Relaxed surfaces of Hg3Se12Mg8Al2S2 (P-4m2)

Miller indices refer to the conventional cell with roughly a = 4.1 Å, c = 40.9 Å. A slab's termination, or an adsorbate's site, needn't be the most stable one. Unless it was free, the lattice is the bulk crystal's, which may come from another functional.

A (001) slab (2 Al, 3 Hg, 8 Mg, 2 S and 12 Se atoms), relaxed in r2SCAN+rVV10:
27
Lattice="4.1086 0 0 0 4.1086 0 0 0 53.3482" pbc="T T F"
S 2.054 0 7.167
Al 0 0 8.124
Se 0 2.054 9.598
Mg 2.054 2.054 11.104
Se 2.054 0 12.6
Hg 0 0 14.268
Se 0 2.054 15.934
Mg 2.054 2.054 17.431
Se 2.054 0 18.951
Mg 0 0 20.471
Se 0 2.054 21.991
Mg 2.054 2.054 23.511
Se 2.054 0 25.008
Hg 0 0 26.674
Se 0 2.054 28.34
Mg 2.054 2.054 29.837
Se 2.054 0 31.357
Mg 0 0 32.877
Se 0 2.054 34.397
Mg 2.054 2.054 35.917
Se 2.054 0 37.414
Hg 0 0 39.08
Se 0 2.054 40.748
Mg 2.054 2.054 42.244
Se 2.054 0 43.751
Al 0 0 45.224
S 0 2.054 46.181

A (001) slab (4 Al, 6 Hg, 16 Mg, 4 S and 24 Se atoms), relaxed in r2SCAN+rVV10 with the first 28 atoms held:
54
Lattice="4.1086 0 0 0 4.1086 0 0 0 94.6758" pbc="T T F"
Hg 0 0 26.674
Se 0 2.054 28.339
Mg 2.054 2.054 29.84
Se 2.054 0 31.362
Mg 0 0 32.884
Se 0 2.054 34.406
Mg 2.054 2.054 35.927
Se 2.054 0 37.429
Hg 0 0 39.094
Se 0 2.054 40.76
Mg 2.054 2.054 42.26
Se 2.054 0 43.768
Al 0 0 45.243
S 0 2.054 46.188
S 2.054 0 48.488
Al 0 0 49.433
Se 0 2.054 50.907
Mg 2.054 2.054 52.415
Se 2.054 0 53.916
Hg 0 0 55.582
Se 0 2.054 57.247
Mg 2.054 2.054 58.749
Se 2.054 0 60.27
Mg 0 0 61.792
Se 0 2.054 63.314
Mg 2.054 2.054 64.836
Se 2.054 0 66.337
Hg 0 0 68.002
S 2.054 0 7.167
Al 0 0 8.124
Se 0 2.054 9.598
Mg 2.054 2.054 11.104
Se 2.054 0 12.6
Hg 0 0 14.268
Se 0 2.054 15.934
Mg 2.054 2.054 17.431
Se 2.054 0 18.951
Mg 0 0 20.471
Se 0 2.054 21.991
Mg 2.054 2.054 23.511
Se 2.054 0 25.008
Se 0 2.054 69.668
Mg 2.054 2.054 71.165
Se 2.054 0 72.685
Mg 0 0 74.205
Se 0 2.054 75.725
Mg 2.054 2.054 77.245
Se 2.054 0 78.742
Hg 0 0 80.408
Se 0 2.054 82.075
Mg 2.054 2.054 83.572
Se 2.054 0 85.078
Al 0 0 86.552
S 0 2.054 87.509
